Relaxed structures: In0.5625Ga0.4375As0.625P0.375/In0.0625Al0.9375As on InP(001)

Each layer is strained to the substrate's lattice, and an alloy is one quasirandom cell.

A superlattice of the two layers (Al22As39Ga9In17P9), relaxed in r2SCAN:
96
Lattice="8.3226 0 0 0 8.3226 0 0 0 33.7092" pbc="T T T"
In 4.177 0.034 0.729
In 8.298 0.012 0.694
In 4.186 4.139 0.714
Ga 8.291 4.137 0.65
P 6.36 4.151 2.038
As 1.963 4.07 2.109
P 6.251 0.006 2.195
As 2.062 0.105 2.275
Ga 2.01 2.149 3.639
In 6.302 2.133 3.594
In 2.056 6.191 3.642
In 6.271 6.186 3.567
P 0.098 2.186 5.04
As 4.06 2.189 5.015
As 4.181 6.134 5.145
As 8.303 6.146 5.191
In 4.121 0.038 6.544
In 0.035 0.093 6.497
Ga 0.031 4.07 6.495
Ga 4.129 4.117 6.529
As 6.253 4.033 7.822
As 2.066 4.141 7.934
As 6.266 0.118 8.018
As 2.046 0.005 8.135
In 6.309 6.181 9.336
Ga 2.063 2.13 9.398
Ga 6.261 2.136 9.371
Ga 2.009 6.18 9.377
P 4.174 2.104 10.587
P 8.313 2.195 10.682
As 4.065 6.235 10.708
P 0.097 6.122 10.796
In 0.003 0.036 12.1
In 4.164 0.098 12.146
Ga 8.321 4.116 12.113
In 4.177 4.081 12.153
P 6.356 4.14 13.465
P 6.26 0.02 13.574
As 1.986 4.032 13.591
As 2.064 0.139 13.708
In 6.301 2.118 15.021
In 2.086 6.21 15.041
In 6.25 6.207 14.953
Ga 2.024 2.13 15.137
As 4.096 2.105 16.512
P 0.074 2.187 16.494
As 8.303 6.139 16.548
As 4.192 6.227 16.587
Al 4.158 0.019 17.885
In 0.009 0.055 17.893
Al 0.011 4.107 17.899
Al 4.161 4.146 17.91
As 2.184 0.007 19.346
As 6.144 0.022 19.332
As 6.248 4.131 19.263
As 2.084 4.151 19.277
Al 2.094 6.226 20.641
Al 6.233 6.225 20.619
Al 2.102 2.094 20.66
Al 6.225 2.092 20.665
As 0.003 2.077 21.994
As 4.162 2.088 22.025
As 4.169 6.232 21.995
As 8.319 6.244 21.978
Al -0.001 4.164 23.342
Al 4.164 4.166 23.346
Al -0.001 8.319 23.349
Al 4.164 8.317 23.353
As 2.093 4.164 24.685
As 6.23 4.163 24.689
As 2.081 8.32 24.708
As 6.243 8.321 24.712
Al 2.098 2.093 26.046
Al 6.224 2.093 26.05
Al 2.098 6.23 26.046
Al 6.224 6.23 26.049
As 0 2.177 27.347
As 0.001 6.146 27.339
As 4.16 2.074 27.441
As 4.159 6.25 27.436
Al 0 4.168 28.785
Al 4.158 4.165 28.789
In 0 8.318 28.792
Al 4.158 8.32 28.823
As 6.239 4.173 30.144
As 2.079 4.168 30.15
As 2.16 8.318 30.269
As 6.159 8.312 30.261
Al 2.076 2.113 31.541
Al 6.239 2.111 31.52
Al 2.082 6.211 31.566
Al 6.234 6.212 31.567
As 4.169 2.092 32.83
As 8.308 2.165 32.877
As 0 6.153 32.918
As 4.155 6.239 32.892
